Relaxed point defects in Sc2O2Se (P-3m1)

Each is one defect in a periodic cell, named by the atoms that it adds and removes. Nearby atoms may have rearranged, and its site needn't be the most stable one. Unless it was free, the lattice is the bulk crystal's, which may come from another functional.

One O vacancy (O23Sc24Se12, charge +1, atomic moments summing to 0.5 μB), loosely relaxed in r2SCAN:
59
Lattice="7.1594 0 -6.4506 -3.5797 6.2002 -6.4506 3.5797 6.2002 6.4506" pbc="T T T"
O 5.394 5.138 -8.866
O 1.736 5.152 -8.861
Sc 3.564 4.144 -8.359
Sc 1.685 7.181 -8.298
Sc 5.463 7.167 -8.3
Se 5.362 3.119 -6.456
Se 3.575 6.232 -6.523
Se 5.343 9.283 -6.526
Se 7.148 12.387 -6.457
Se 1.789 3.114 -6.447
Se -0.04 6.199 -6.424
Sc 7.155 2.068 -4.678
Sc 1.789 5.17 -4.553
Sc 3.581 8.268 -4.569
Sc 7.162 8.269 -4.555
Sc 3.589 2.089 -4.531
Sc -1.809 5.168 -4.533
Sc 5.382 5.164 -4.531
Sc -0.012 8.261 -4.531
Sc 5.366 11.382 -4.534
O 1.801 7.234 -4.065
O 5.365 7.247 -4.065
O 3.57 10.325 -4.066
O 5.458 1.088 -3.951
O 7.161 4.028 -3.952
O 0.007 4.138 -4.049
O 3.6 4.155 -4.043
O -1.886 7.288 -3.952
O 7.134 10.345 -4.048
O 0.001 2.071 -2.419
O 3.544 2.065 -2.414
O 1.801 5.167 -2.416
O 5.384 5.221 -2.408
O 8.964 5.204 -2.415
O 0.035 8.232 -2.408
O 3.579 8.268 -2.422
O 7.158 8.28 -2.418
O 1.781 11.364 -2.419
Sc 1.766 1.03 -1.918
Sc 0.02 4.118 -1.918
Sc 3.594 4.143 -1.905
Sc 1.818 7.224 -1.91
Sc 5.364 7.266 -1.91
Sc 8.956 7.261 -1.917
Sc 0 10.318 -1.907
Sc 3.549 10.315 -1.911
Sc 7.17 4.253 -1.85
Se 5.399 3.088 -0.072
Se 1.808 3.103 -0.003
Se 0.022 6.172 0.028
Se 3.585 6.203 0.002
Se 7.178 6.238 0.028
Se 1.783 9.297 0.004
Sc 1.803 5.155 1.919
Sc 5.37 5.173 1.896
Sc 3.58 8.271 1.887
O 3.584 4.109 2.406
O 1.786 7.24 2.402
O 5.369 7.231 2.401

One Sc vacancy (O24Sc23Se12, charge -3), relaxed in r2SCAN:
59
Lattice="7.1594 0 -6.4506 -3.5797 6.2002 -6.4506 3.5797 6.2002 6.4506" pbc="T T T"
O 1.847 5.093 -8.852
O 5.343 5.131 -8.846
O 3.58 8.272 -8.821
Sc 1.829 7.24 -8.453
Sc 5.345 7.267 -8.457
Sc 3.615 4.086 -8.332
Se 5.365 3.08 -6.453
Se 0.044 6.195 -6.505
Se -3.559 6.211 -6.45
Se 3.574 6.2 -6.448
Se 5.376 9.293 -6.448
Sc 5.353 5.147 -4.557
Sc -0.009 8.295 -4.556
Sc 3.582 8.267 -4.576
Sc 5.396 11.362 -4.556
Sc 3.593 2.05 -4.542
Sc -1.779 5.186 -4.547
Sc 1.775 5.18 -4.548
Sc 7.161 8.252 -4.546
O 5.357 7.228 -4.051
O 1.793 7.25 -4.053
O 3.591 10.323 -4.051
O 5.102 0.856 -4.006
O 0.005 4.123 -4.033
O 3.522 4.132 -4.049
O 7.143 4.462 -4.006
O -1.497 7.086 -4.006
O 7.189 10.288 -4.049
O 0.003 2.068 -2.406
O 3.565 2.108 -2.393
O 1.758 5.207 -2.418
O 5.272 5.156 -2.4
O 8.996 5.166 -2.392
O 7.143 8.223 -2.417
O 3.581 8.269 -2.425
O 0.038 8.358 -2.399
O 1.84 11.377 -2.416
Sc 7.144 4.102 -2.005
Sc 1.798 1.053 -1.856
Sc -0.02 4.127 -1.86
Sc 3.517 4.127 -1.881
Sc 5.356 7.199 -1.917
Sc 8.964 7.222 -1.86
Sc 1.767 7.265 -1.92
Sc 3.617 10.341 -1.917
Sc 0.024 10.393 -1.877
Se -0.015 6.241 -0.056
Se 7.133 6.168 -0.052
Se 1.775 3.117 -0.001
Se 5.373 3.112 0.005
Se 3.57 6.225 0
Se 1.817 9.297 0
Se 5.354 9.28 0
Sc 1.773 5.166 1.906
Sc 5.386 5.174 1.905
Sc 3.583 8.268 1.92
O 3.607 4.183 2.405
O 1.799 7.245 2.419
O 5.359 7.234 2.421

One Sc vacancy (O24Sc23Se12, charge -2, atomic moments summing to 0.7 μB), relaxed in r2SCAN:
59
Lattice="7.1594 0 -6.4506 -3.5797 6.2002 -6.4506 3.5797 6.2002 6.4506" pbc="T T T"
O 1.842 5.088 -8.846
O 5.343 5.126 -8.846
O 3.577 8.276 -8.815
Sc 1.832 7.239 -8.457
Sc 5.34 7.266 -8.452
Sc 3.615 4.091 -8.335
Se 0.035 6.205 -6.503
Se 5.372 9.321 -6.451
Se 5.391 3.071 -6.448
Se 3.572 6.205 -6.449
Sc 1.78 5.176 -4.554
Sc 5.357 5.157 -4.562
Sc 3.58 8.258 -4.562
Sc 3.584 2.05 -4.539
Sc -1.784 5.178 -4.542
Sc -0.006 8.273 -4.529
Sc 7.161 8.258 -4.549
Sc 5.379 11.353 -4.535
O 3.532 4.136 -4.059
O 5.361 7.236 -4.053
O 5.083 0.85 -4.001
O 0.006 4.128 -4.043
O 7.15 4.465 -4.009
O -1.506 7.082 -3.999
O 1.796 7.242 -4.045
O 3.58 10.314 -4.048
O 7.183 10.291 -4.047
O 0.015 2.078 -2.411
O 3.553 2.123 -2.392
O 1.766 5.192 -2.417
O 5.279 5.162 -2.409
O 9.01 5.178 -2.388
O 7.153 8.227 -2.418
O 3.584 8.26 -2.418
O 0.039 8.351 -2.393
O 1.836 11.377 -2.416
Sc 7.157 4.104 -2.016
Sc 1.809 1.045 -1.887
Sc -0.023 4.145 -1.888
Sc 3.537 4.144 -1.915
Sc 5.366 7.21 -1.923
Sc 8.972 7.235 -1.879
Sc 1.77 7.262 -1.912
Sc 3.615 10.334 -1.912
Sc 0.034 10.384 -1.887
Se -0.01 6.231 -0.054
Se 7.134 6.162 -0.053
Se 0.02 0.044 0.014
Se 1.741 3.074 0.042
Se 5.34 3.12 -0.001
Se 3.566 6.193 -0.001
Se 1.814 9.306 -0.001
Se 5.365 9.271 0.001
Sc 1.773 5.18 1.923
Sc 5.377 5.167 1.911
Sc 3.581 8.273 1.914
O 3.603 4.172 2.406
O 5.357 7.228 2.41
O 1.804 7.254 2.414

One interstitial Se atom (O24Sc24Se13, charge -2), loosely relaxed in r2SCAN:
61
Lattice="7.1594 0 -6.4506 -3.5797 6.2002 -6.4506 3.5797 6.2002 6.4506" pbc="T T T"
Se 3.58 6.227 -9.696
O 3.549 8.593 -8.857
O 1.56 4.943 -8.843
O 5.638 5.008 -8.828
Sc 3.589 4.07 -8.407
Sc 1.723 7.252 -8.397
Sc 5.433 7.261 -8.394
Se 0.011 6.196 -6.488
Se 3.585 6.206 -6.468
Se 5.374 9.302 -6.476
Se 5.371 3.096 -6.449
Sc 3.455 2.124 -4.566
Sc 7.157 2.154 -4.553
Sc 1.814 5.183 -4.595
Sc 5.346 5.182 -4.596
Sc 7.174 8.146 -4.57
Sc 3.589 8.245 -4.599
Sc 0.119 8.337 -4.574
Sc -1.718 5.14 -4.533
Sc 5.31 11.33 -4.545
O 5.042 1.108 -4.087
O 0.124 4.074 -4.091
O 3.576 4.171 -4.069
O 7.16 4.285 -4.099
O 1.827 7.222 -4.073
O 5.349 7.218 -4.073
O -1.488 7.353 -4.097
O 7.213 10.033 -4.1
O 3.464 10.263 -4.097
O 0.009 2.04 -2.417
O 3.455 2.139 -2.391
O 1.838 5.191 -2.435
O 5.326 5.201 -2.442
O 8.979 5.195 -2.422
O 7.169 8.139 -2.392
O 3.579 8.213 -2.442
O 0.116 8.344 -2.396
O 1.763 11.376 -2.423
Sc 1.769 1.014 -1.9
Sc 0.121 4.074 -1.912
Sc 3.582 4.153 -1.919
Sc 7.152 4.276 -1.922
Sc 1.805 7.231 -1.919
Sc 5.361 7.229 -1.919
Sc 8.976 7.227 -1.898
Sc 3.475 10.254 -1.916
Sc 0 10.361 -1.9
Se 5.369 3.113 -0.052
Se 1.81 3.104 0.021
Se 0.015 6.196 -0.049
Se 3.581 6.201 -0.024
Se 7.141 6.212 -0.001
Se 1.795 9.284 0.005
Se 5.359 9.287 -0.04
Sc 1.813 5.184 1.879
Sc 5.357 5.174 1.876
Sc 3.583 8.256 1.878
O 3.585 4.184 2.394
O 1.835 7.213 2.396
O 5.321 7.208 2.397
Se 3.581 6.204 6.425

One interstitial Se atom (O24Sc24Se13, charge -1, atomic moments summing to 0.9 μB), loosely relaxed in r2SCAN:
61
Lattice="7.1594 0 -6.4506 -3.5797 6.2002 -6.4506 3.5797 6.2002 6.4506" pbc="T T T"
Se 3.593 6.219 -9.702
O 1.678 5.059 -8.914
O 5.627 4.983 -8.837
O 3.501 8.589 -8.845
Sc 3.659 4.032 -8.397
Sc 1.729 7.339 -8.376
Sc 5.447 7.265 -8.287
Se 5.368 3.098 -6.46
Se 0.007 6.198 -6.478
Se 3.577 6.211 -6.467
Se 5.372 9.304 -6.477
Sc 3.464 2.13 -4.576
Sc 7.079 2.187 -4.56
Sc -1.723 5.053 -4.56
Sc 1.807 5.189 -4.589
Sc 5.337 5.192 -4.59
Sc 7.177 8.137 -4.576
Sc 0.047 8.297 -4.557
Sc 3.58 8.255 -4.591
Sc 5.3 11.341 -4.643
O 5.083 1.147 -4.092
O 0.122 4.058 -4.097
O 3.566 4.172 -4.069
O 7.149 4.282 -4.091
O 1.799 7.236 -4.063
O 5.346 7.224 -4.068
O 7.232 10.03 -4.108
O 3.52 10.296 -4.093
O -1.641 7.3 -4.017
O 0.017 2.029 -2.421
O 3.466 2.145 -2.39
O 1.828 5.192 -2.434
O 5.322 5.203 -2.437
O 8.983 5.183 -2.425
O 7.177 8.134 -2.402
O 3.578 8.248 -2.447
O 0.068 8.309 -2.397
O 1.79 11.365 -2.429
Sc 1.779 1.01 -1.905
Sc 0.122 4.061 -1.909
Sc 3.575 4.165 -1.912
Sc 7.147 4.279 -1.916
Sc 1.804 7.237 -1.92
Sc 5.354 7.235 -1.921
Sc 8.983 7.214 -1.903
Sc 0.01 10.349 -1.905
Sc 3.542 10.299 -1.933
Se 5.372 9.308 -0.068
Se 1.793 3.085 0.039
Se 5.352 3.118 -0.014
Se 0.023 6.182 -0.04
Se 3.581 6.2 -0.02
Se 7.141 6.218 -0.005
Se 1.812 9.282 -0.026
Sc 1.818 5.17 1.882
Sc 5.364 5.165 1.878
Sc 3.589 8.236 1.87
O 3.591 4.152 2.403
O 1.837 7.203 2.392
O 5.335 7.209 2.393
Se 3.589 6.194 6.424

One interstitial Sc atom (O24Sc25Se12, charge +2, atomic moments summing to 0.9 μB), loosely relaxed in r2SCAN:
61
Lattice="7.1594 0 -6.4506 -3.5797 6.2002 -6.4506 3.5797 6.2002 6.4506" pbc="T T T"
Se 3.591 6.204 -12.861
Sc 3.58 6.199 -9.705
O 1.837 5.199 -8.864
O 5.323 5.166 -8.887
O 3.569 8.224 -8.885
Sc 3.563 3.922 -8.198
Sc 5.519 7.297 -8.225
Sc 1.627 7.371 -8.194
Se 5.37 3.101 -6.453
Se 0.003 6.199 -6.452
Se 3.577 6.197 -6.482
Se 5.37 9.298 -6.454
Sc 7.18 2.298 -4.717
Sc -1.605 5.021 -4.721
Sc 5.21 11.294 -4.69
Sc 3.597 2.054 -4.532
Sc 1.838 5.161 -4.549
Sc 5.358 5.213 -4.547
Sc 3.557 8.242 -4.546
Sc -0.017 8.263 -4.528
Sc 7.168 8.281 -4.538
O 3.598 4.134 -4.051
O 1.786 7.221 -4.054
O 5.361 7.247 -4.051
O 5.414 1.037 -4.025
O 0.064 4.099 -4.047
O 7.17 4.204 -4.046
O -1.826 7.208 -4.045
O 3.532 10.306 -4.039
O 7.176 10.367 -4.028
O -0.011 2.064 -2.399
O 3.525 2.095 -2.403
O 1.796 5.173 -2.417
O 5.367 5.169 -2.418
O 8.965 5.155 -2.4
O 7.158 8.206 -2.406
O 0.044 8.291 -2.411
O 3.58 8.262 -2.414
O 1.796 11.378 -2.396
Sc 1.752 1.038 -1.903
Sc -0.009 4.144 -1.919
Sc 7.156 4.122 -1.914
Sc 3.572 4.169 -1.913
Sc 1.816 7.226 -1.915
Sc 5.347 7.209 -1.91
Sc 8.964 7.191 -1.905
Sc 3.599 10.334 -1.924
Sc 0.025 10.353 -1.905
Se 1.815 3.123 -0.011
Se 5.365 3.133 0.008
Se 0.026 6.193 0.004
Se 3.582 6.2 -0.002
Se 7.135 6.207 -0.009
Se 1.802 9.266 -0.011
Se 5.353 9.28 0.008
Sc 1.823 5.196 1.908
Sc 5.344 5.173 1.915
Sc 3.596 8.226 1.913
O 3.583 4.135 2.414
O 1.798 7.234 2.416
O 5.372 7.226 2.416

O in place of one Sc atom (O25Sc23Se12, charge +1), relaxed in r2SCAN:
60
Lattice="7.1594 0 -6.4506 -3.5797 6.2002 -6.4506 3.5797 6.2002 6.4506" pbc="T T T"
O 4.801 8.948 -9.401
O 1.685 5.054 -8.881
O 3.594 8.306 -8.853
O 5.361 4.904 -8.838
Sc 3.477 4.126 -8.479
Sc 5.441 7.184 -8.456
Sc 1.69 7.15 -8.442
Se -0.073 6.141 -6.553
Se 3.583 6.134 -6.572
Se 5.442 3.018 -6.354
Se 5.358 9.343 -6.446
Se 7.143 1.593 -5.554
Sc 3.529 2.01 -4.562
Sc 1.809 5.094 -4.603
Sc 3.534 8.231 -4.599
Sc 7.101 8.265 -4.631
Sc -1.712 4.974 -4.498
Sc 5.346 5.24 -4.547
Sc 0.024 8.137 -4.543
Sc 5.201 11.283 -4.526
O 0.069 4.018 -4.06
O 3.58 4.094 -4.108
O 1.835 7.115 -4.1
O 5.32 7.273 -4.089
O 7.089 10.416 -4.147
O 5.109 0.841 -4.032
O 7.13 4.697 -3.951
O -1.468 6.851 -4.039
O 3.433 10.284 -4.047
O 7.114 8.304 -2.486
O 0 1.993 -2.378
O 3.499 2.065 -2.433
O 1.805 5.071 -2.429
O 5.249 5.217 -2.409
O 0.132 8.188 -2.44
O 3.545 8.232 -2.432
O 1.64 11.354 -2.381
O 9.153 5.326 -2.324
Sc 1.791 0.996 -1.986
Sc 3.611 4.119 -2.001
Sc 7.214 4.217 -1.965
Sc 8.888 7.303 -1.998
Sc -0.055 10.186 -1.997
Sc 0.025 4.088 -1.939
Sc 1.814 7.142 -1.93
Sc 5.33 7.234 -1.941
Sc 3.479 10.276 -1.907
Se 5.313 3.035 -0.076
Se -0.012 6.179 -0.098
Se 7.183 6.189 -0.079
Se 3.537 6.103 -0.002
Se 5.376 9.245 -0.04
Se 1.738 9.293 -0.025
Se 1.722 2.97 0.103
Sc 5.276 5.099 1.876
Sc 3.577 8.202 1.855
Sc 1.782 5.201 1.964
O 3.543 4.03 2.367
O 5.337 7.164 2.371
O 1.759 7.294 2.362

O in place of one Sc atom (O25Sc23Se12, charge -1), relaxed in r2SCAN:
60
Lattice="7.1594 0 -6.4506 -3.5797 6.2002 -6.4506 3.5797 6.2002 6.4506" pbc="T T T"
O 1.813 5.105 -8.873
O 5.329 5.062 -8.834
O 3.562 8.274 -8.785
Sc 3.539 4.135 -8.437
Sc 1.816 7.254 -8.429
Sc 5.324 7.253 -8.42
Se 3.601 6.15 -6.455
Se 0.041 6.182 -6.497
Se 1.885 3.086 -6.442
Se 5.355 9.277 -6.445
Se 5.564 3.043 -6.245
O 7.153 2.409 -5.54
Sc -1.788 5.177 -4.566
Sc 1.801 5.172 -4.56
Sc 5.355 11.378 -4.58
Sc 3.536 2.037 -4.468
Sc 5.381 5.233 -4.503
Sc 0.023 8.227 -4.47
Sc 3.59 8.266 -4.549
Sc 7.177 8.266 -4.548
O 0.02 4.132 -4.059
O 3.573 10.305 -4.058
O 7.153 10.307 -4.076
O 5.061 0.882 -3.975
O 3.572 4.15 -4.045
O -1.511 7.055 -3.969
O 1.831 7.211 -4.019
O 5.386 7.286 -4.017
O 7.157 4.544 -3.947
O 0 2.113 -2.358
O 1.781 5.15 -2.396
O 5.285 5.201 -2.38
O 9.024 5.162 -2.364
O 0.052 8.297 -2.366
O 3.597 8.266 -2.393
O 7.209 8.276 -2.374
O 1.839 11.347 -2.417
O 3.466 2.15 -2.339
Sc 7.16 4.103 -1.971
Sc -0.018 4.175 -1.964
Sc 3.583 4.184 -1.956
Sc 1.775 0.99 -1.872
Sc 1.791 7.24 -1.875
Sc 5.382 7.238 -1.88
Sc 8.974 7.183 -1.861
Sc 0.035 10.328 -1.878
Sc 3.599 10.33 -1.916
Se 5.257 3.085 -0.001
Se -0.005 6.207 -0.046
Se 3.554 6.17 0.014
Se 7.138 6.171 -0.039
Se 1.844 9.266 0.019
Se 0.025 12.288 -0.049
Se 1.58 3.008 0.212
Sc 5.37 5.141 1.906
Sc 3.581 8.266 1.929
Sc 1.799 5.206 1.977
O 3.601 4.136 2.422
O 5.319 7.205 2.434
O 1.819 7.259 2.446

O in place of one Sc atom (O25Sc23Se12, charge -3), loosely relaxed in r2SCAN:
60
Lattice="7.1594 0 -6.4506 -3.5797 6.2002 -6.4506 3.5797 6.2002 6.4506" pbc="T T T"
Se 3.591 6.214 -12.871
O 1.818 5.08 -8.835
O 5.229 5.089 -8.83
O 3.55 8.272 -8.825
Sc 1.802 7.227 -8.456
Sc 5.301 7.243 -8.424
Sc 3.55 4.049 -8.307
Se 0.008 6.219 -6.49
Se 7.114 6.194 -6.507
Se 5.345 3.06 -6.434
Se 3.529 6.198 -6.443
Se 5.342 9.27 -6.442
Sc 3.577 2.033 -4.555
Sc -1.831 5.142 -4.55
Sc 5.301 5.162 -4.556
Sc 3.551 8.251 -4.555
Sc 1.719 5.184 -4.55
Sc 7.122 8.215 -4.53
Sc -0.041 8.32 -4.452
Sc 5.373 11.325 -4.546
O -0.062 4.098 -4.055
O 3.486 4.131 -4.066
O 5.076 0.827 -4.009
O 1.792 7.234 -4.02
O 5.314 7.219 -4.039
O 7.135 10.239 -4.041
O 3.586 10.289 -4.04
O 7.079 4.594 -3.928
O -1.394 6.952 -3.912
O -0.011 2.049 -2.428
O 3.545 2.096 -2.428
O 1.7 5.174 -2.443
O 5.211 5.157 -2.378
O 3.559 8.244 -2.394
O 7.105 8.194 -2.395
O 0.016 8.361 -2.354
O 1.894 11.351 -2.376
O 8.996 5.138 -2.342
Sc 7.108 4.098 -1.973
Sc 1.795 0.954 -1.917
Sc 3.503 4.132 -1.936
Sc -0.154 4.158 -1.928
Sc 1.741 7.231 -1.901
Sc 5.32 7.177 -1.897
Sc 8.944 7.213 -1.851
Sc 3.615 10.312 -1.885
Sc 0.04 10.381 -1.825
Se 1.633 3.051 -0.336
Se 7.118 6.152 -0.053
Se 5.291 3.095 0.017
Se 3.502 6.151 0.019
Se 5.32 9.247 0.021
Se 1.788 9.262 0.019
O 1.781 3.103 1.417
Sc 5.408 5.155 1.911
Sc 3.546 8.228 1.924
Sc 1.786 5.117 2.013
O 1.765 7.244 2.448
O 5.344 7.196 2.4
O 3.709 4.248 2.518

O in place of one Sc atom (O25Sc23Se12, charge -5), loosely relaxed in r2SCAN:
60
Lattice="7.1594 0 -6.4506 -3.5797 6.2002 -6.4506 3.5797 6.2002 6.4506" pbc="T T T"
O 1.895 4.991 -8.896
O 5.403 5.071 -8.851
O 3.822 8.143 -8.832
Sc 1.887 7.438 -8.627
Sc 5.488 7.18 -8.439
Sc 3.656 4.077 -8.34
Se 0.086 6.191 -6.559
Se 3.611 6.176 -6.455
Se 1.828 9.288 -6.455
Se 5.421 9.274 -6.486
Se 5.404 3.056 -6.45
Se -3.534 6.18 -6.414
Sc -1.731 5.138 -4.57
Sc 1.729 5.207 -4.575
Sc 3.631 8.238 -4.607
Sc 7.186 8.223 -4.578
Sc 0.044 8.285 -4.59
Sc 5.427 11.255 -4.587
Sc 3.68 2.104 -4.48
Sc 5.319 5.025 -4.475
O 5.013 0.692 -4.052
O 3.366 4.177 -4.103
O 1.836 7.253 -4.074
O 5.397 7.279 -4.085
O 3.606 10.289 -4.09
O 7.257 10.255 -4.074
O 0.025 4.078 -4.05
O 7.225 4.671 -4.016
O -1.358 7.003 -4.013
O 5.334 3.114 -3.11
O 0.005 2.04 -2.407
O 3.364 2.001 -2.377
O 1.743 5.205 -2.423
O 9.138 5.183 -2.432
O 5.175 5.376 -2.397
O 7.204 8.232 -2.434
O 0.109 8.34 -2.421
O 3.597 8.277 -2.442
O 1.869 11.345 -2.44
Sc 6.991 3.963 -2.164
Sc 3.639 4.033 -1.986
Sc 1.744 0.987 -1.868
Sc 0.04 4.093 -1.858
Sc 1.819 7.226 -1.928
Sc 8.973 7.174 -1.878
Sc 5.391 7.281 -1.928
Sc 3.667 10.342 -1.946
Sc 0.068 10.361 -1.899
Se 7.159 6.106 -0.136
Se 0.032 6.217 -0.074
Se 1.813 3.109 0.023
Se 3.598 6.208 -0.009
Se 1.858 9.283 -0.022
Se 5.387 9.271 -0.003
Sc 1.88 5.191 1.889
Sc 5.438 5.176 1.86
Sc 3.621 8.235 1.896
O 3.686 4.147 2.371
O 5.348 7.193 2.372
O 1.83 7.255 2.393

O in place of one Sc atom (O25Sc23Se12, charge -2, atomic moments summing to 0.7 μB), loosely relaxed in r2SCAN:
60
Lattice="7.1594 0 -6.4506 -3.5797 6.2002 -6.4506 3.5797 6.2002 6.4506" pbc="T T T"
O 5.238 5.139 -8.853
O 1.81 5.084 -8.831
O 3.546 8.27 -8.815
Sc 1.81 7.232 -8.435
Sc 5.298 7.263 -8.435
Sc 3.547 4.071 -8.337
Se 0.003 6.229 -6.478
Se 7.137 6.183 -6.489
Se 5.266 3.086 -6.446
Se 3.542 6.191 -6.437
Se 5.35 9.28 -6.439
Se 7.134 12.382 -6.414
Sc -1.835 5.182 -4.554
Sc 1.744 5.179 -4.551
Sc 5.331 5.15 -4.551
Sc 3.559 8.237 -4.552
Sc 3.567 2.033 -4.544
Sc 7.128 8.232 -4.535
Sc -0.007 8.307 -4.45
Sc 5.345 11.328 -4.53
O -0.055 4.124 -4.051
O 3.497 4.126 -4.05
O 5.056 0.833 -3.987
O 7.116 4.501 -3.963
O -1.495 7.052 -3.973
O 1.802 7.214 -4.004
O 5.333 7.209 -4.037
O 3.586 10.275 -4.035
O 7.135 10.259 -4.044
O 0.013 2.078 -2.359
O 3.524 2.114 -2.384
O 5.224 5.138 -2.395
O 1.725 5.151 -2.404
O 3.568 8.233 -2.39
O 7.105 8.206 -2.404
O 1.904 11.335 -2.373
O 8.998 5.151 -2.336
O 0.021 8.331 -2.349
Sc 1.851 0.93 -1.956
Sc 7.116 4.089 -1.976
Sc -0.138 4.226 -1.96
Sc 3.513 4.131 -1.939
Sc 1.758 7.23 -1.878
Sc 5.326 7.174 -1.894
Sc 8.917 7.216 -1.85
Sc 3.616 10.295 -1.874
Sc 0.046 10.357 -1.831
Se 1.172 2.743 -0.234
Se 5.278 3.091 0.016
Se 3.505 6.134 0.02
Se 7.112 6.148 -0.049
Se 1.795 9.268 0.028
Se 5.324 9.255 0.028
O 2.092 3.29 1.135
Sc 5.405 5.139 1.909
Sc 3.555 8.25 1.933
Sc 1.803 5.149 2.021
O 5.338 7.197 2.402
O 1.79 7.266 2.465
O 3.716 4.235 2.553

O in place of one Sc atom (O25Sc23Se12, charge -4, atomic moments summing to 0.7 μB), loosely relaxed in r2SCAN:
60
Lattice="7.1594 0 -6.4506 -3.5797 6.2002 -6.4506 3.5797 6.2002 6.4506" pbc="T T T"
O 1.891 4.991 -8.887
O 5.405 5.071 -8.858
O 3.812 8.14 -8.825
Sc 1.882 7.434 -8.633
Sc 3.658 4.089 -8.352
Sc 5.481 7.182 -8.432
Se 0.084 6.203 -6.561
Se 3.612 6.174 -6.46
Se 5.411 9.288 -6.484
Se 5.431 3.03 -6.444
Se -3.543 6.209 -6.414
Sc -1.734 5.141 -4.574
Sc 1.734 5.208 -4.586
Sc 3.632 8.23 -4.603
Sc 7.191 8.233 -4.584
Sc 0.051 8.263 -4.553
Sc 5.413 11.251 -4.57
Sc 3.667 2.109 -4.466
Sc 5.328 5.036 -4.484
O 0.028 4.086 -4.064
O 3.38 4.19 -4.123
O 1.841 7.247 -4.068
O 5.406 7.285 -4.093
O 3.601 10.279 -4.084
O 7.252 10.265 -4.078
O 4.984 0.687 -4.047
O 7.23 4.648 -4.03
O -1.373 7.007 -4.007
O 5.33 3.109 -3.118
O 3.346 2.033 -2.367
O 0.015 2.052 -2.411
O 1.759 5.195 -2.428
O 9.13 5.185 -2.42
O 5.205 5.38 -2.406
O 7.217 8.241 -2.438
O 0.111 8.331 -2.406
O 3.607 8.269 -2.439
O 1.866 11.338 -2.432
Sc 6.997 3.957 -2.175
Sc 3.664 4.059 -2.026
Sc 1.751 0.976 -1.884
Sc 0.04 4.114 -1.897
Sc 1.827 7.227 -1.926
Sc 8.982 7.183 -1.894
Sc 5.407 7.29 -1.945
Sc 3.666 10.336 -1.94
Sc 0.066 10.354 -1.895
Se 7.156 6.108 -0.128
Se 0.041 6.206 -0.075
Se 5.376 3.103 -0.007
Se 3.589 6.165 -0.012
Se 5.41 9.246 -0.007
Se 1.868 9.281 -0.02
Se 1.758 3.089 0.068
Sc 1.876 5.204 1.915
Sc 5.427 5.164 1.882
Sc 3.622 8.241 1.898
O 3.673 4.137 2.383
O 5.342 7.185 2.374
O 1.839 7.261 2.391

Se in place of one Sc atom (O24Sc23Se13, charge +1), loosely relaxed in r2SCAN:
60
Lattice="7.1594 0 -6.4506 -3.5797 6.2002 -6.4506 3.5797 6.2002 6.4506" pbc="T T T"
Se 3.569 6.226 -12.79
O 1.759 5.142 -8.858
O 5.354 5.068 -8.824
O 3.585 8.265 -8.761
Sc 3.506 4.162 -8.434
Sc 5.335 7.234 -8.387
Sc 1.815 7.265 -8.392
Se 0.007 6.192 -6.48
Se 3.605 6.156 -6.455
Se 5.399 9.346 -6.455
Se 1.827 3.096 -6.445
Se 5.398 3.105 -6.342
Se 7.162 2.073 -5.124
Sc 1.821 5.157 -4.563
Sc 7.154 8.296 -4.564
Sc 3.539 2.053 -4.505
Sc -1.75 5.135 -4.504
Sc 5.412 5.242 -4.512
Sc 0.046 8.195 -4.512
Sc 3.581 8.267 -4.543
Sc 5.29 11.366 -4.518
O 3.614 4.157 -4.058
O 7.129 10.348 -4.059
O 5.179 0.959 -4.01
O 0.033 4.11 -4.036
O 7.189 4.337 -4.006
O -1.615 7.097 -4.001
O 1.833 7.194 -4.028
O 5.382 7.288 -4.028
O 3.526 10.318 -4.031
O 3.502 2.13 -2.376
O 1.81 5.127 -2.395
O 5.365 5.21 -2.401
O 9.041 5.2 -2.373
O 0.043 8.253 -2.402
O 3.579 8.271 -2.392
O 7.186 8.302 -2.395
O 1.748 11.368 -2.396
O 0.002 2.067 -2.341
Sc 3.644 4.185 -1.983
Sc 0.014 10.253 -1.98
Sc 1.807 1.01 -1.94
Sc 7.178 4.095 -1.935
Sc 0.009 4.157 -1.94
Sc 1.806 7.214 -1.885
Sc 8.924 7.229 -1.938
Sc 5.377 7.258 -1.884
Sc 3.556 10.332 -1.888
Se 5.316 3.094 -0.007
Se 0.008 6.207 -0.027
Se 3.557 6.176 0.004
Se 7.149 6.201 -0.027
Se 1.779 9.328 0.006
Se 1.768 3.068 0.109
Sc 5.348 5.146 1.885
Sc 3.582 8.267 1.905
Sc 1.8 5.214 1.952
O 3.581 4.097 2.391
O 5.336 7.214 2.415
O 1.796 7.271 2.417
